Relaxed structures from a DFT study of an adlayer of atomic H on Co/Si-terminated CoSi(100)

They can include metastable forms and reference structures, such as a clean host or a free molecule. Learned potentials proposed many of the starting structures, and made any amorphous part.

A slab (Co48H28Si48), relaxed in rev-vdW-DF2 with the first 48 atoms held:
124
Lattice="12.4992 0 0 -3.1248 9.3744 0 0 0 22.5" pbc="T T F"
Co 0 2.219 6
Co 6.25 2.219 6
Co 3.125 5.344 6
Co 9.374 5.344 6
Co 0 8.469 6
Co 6.25 8.469 6
Si 0.983 0 6.055
Si 7.232 0 6.055
Si 4.107 3.125 6.055
Si 10.357 3.125 6.055
Si 0.983 6.25 6.055
Si 7.232 6.25 6.055
Si 4.687 0.58 6.874
Si 10.937 0.58 6.874
Co 2.468 1.562 6.929
Co 8.718 1.562 6.929
Si 1.562 3.704 6.874
Si 7.812 3.704 6.874
Co -0.657 4.687 6.929
Co 5.593 4.687 6.929
Si -1.562 6.829 6.874
Si 4.687 6.829 6.874
Co 2.468 7.812 6.929
Co 8.718 7.812 6.929
Co 4.687 2.468 8.21
Co 10.937 2.468 8.21
Co 1.562 5.593 8.21
Co 7.812 5.593 8.21
Co -1.562 8.718 8.21
Co 4.687 8.718 8.21
Si 0.58 1.562 8.264
Si 6.829 1.562 8.264
Si 3.704 4.687 8.264
Si 9.954 4.687 8.264
Si 0.58 7.812 8.264
Si 6.829 7.812 8.264
Co 5.344 0 9.139
Co 11.594 0 9.139
Si 3.125 0.983 9.084
Si 9.374 0.983 9.084
Co 2.219 3.125 9.139
Co 8.469 3.125 9.139
Si 0 4.107 9.084
Si 6.25 4.107 9.084
Co -0.906 6.25 9.139
Co 5.344 6.25 9.139
Si 3.125 7.232 9.084
Si 9.374 7.232 9.084
Co 0.029 2.215 10.439
Co 6.278 2.215 10.439
Co 3.14 5.347 10.436
Co 9.39 5.347 10.436
Co 0.031 8.477 10.436
Co 6.281 8.477 10.436
Si 0.976 0.01 10.454
Si 7.225 0.01 10.453
Si 4.125 3.138 10.483
Si 10.375 3.138 10.483
Si 0.971 6.26 10.46
Si 7.22 6.26 10.46
Si 4.768 0.606 11.278
Si 11.018 0.606 11.278
Si 1.556 3.703 11.284
Si 7.806 3.703 11.283
Si -1.483 6.83 11.278
Si 4.766 6.829 11.278
Co 2.478 1.579 11.411
Co 8.727 1.579 11.411
Co -0.656 4.699 11.403
Co 5.594 4.699 11.403
Co 2.461 7.832 11.416
Co 8.711 7.832 11.416
H 2.868 0.007 11.809
H 9.117 0.007 11.81
H 2.867 6.253 11.802
H 9.117 6.253 11.801
Co 4.734 2.43 12.636
Co 10.984 2.429 12.636
Co 1.62 5.542 12.62
Co 7.869 5.542 12.62
Co -1.513 8.658 12.615
Co 4.737 8.657 12.614
Si 0.589 1.518 12.773
Si 6.839 1.519 12.773
Si 3.738 4.577 12.837
Si 9.988 4.577 12.837
Si 0.618 7.712 12.869
Si 6.867 7.712 12.869
Si 0.043 4.032 13.555
Si 6.293 4.032 13.555
Si 3.214 1.001 13.681
Si 9.464 1.001 13.681
Co 2.171 3.092 13.654
Co 8.42 3.092 13.654
Co -0.946 6.186 13.656
Co 5.303 6.186 13.655
Si 3.219 7.228 13.685
Si 9.468 7.227 13.684
Co 2.185 9.334 13.653
Co 8.434 9.334 13.653
H 5.145 2.925 14.123
H 11.395 2.926 14.123
H 2.092 6.117 14.13
H 8.34 6.117 14.129
H -1.027 9.247 14.112
H 5.223 9.248 14.112
H 0.085 0.898 14.368
H 6.336 0.899 14.367
H 3.134 4.032 14.441
H 9.384 4.032 14.441
H 0.049 7.1 14.444
H 6.298 7.102 14.442
H -0.602 5.068 14.739
H 5.647 5.067 14.739
H 4.373 0.362 14.829
H 10.623 0.363 14.83
H 2.494 2.027 14.805
H 8.743 2.028 14.806
H 1.183 3.478 14.779
H 7.434 3.478 14.78
H -1.881 6.562 14.837
H 4.369 6.563 14.835
H 2.541 8.285 14.809
H 8.79 8.284 14.808
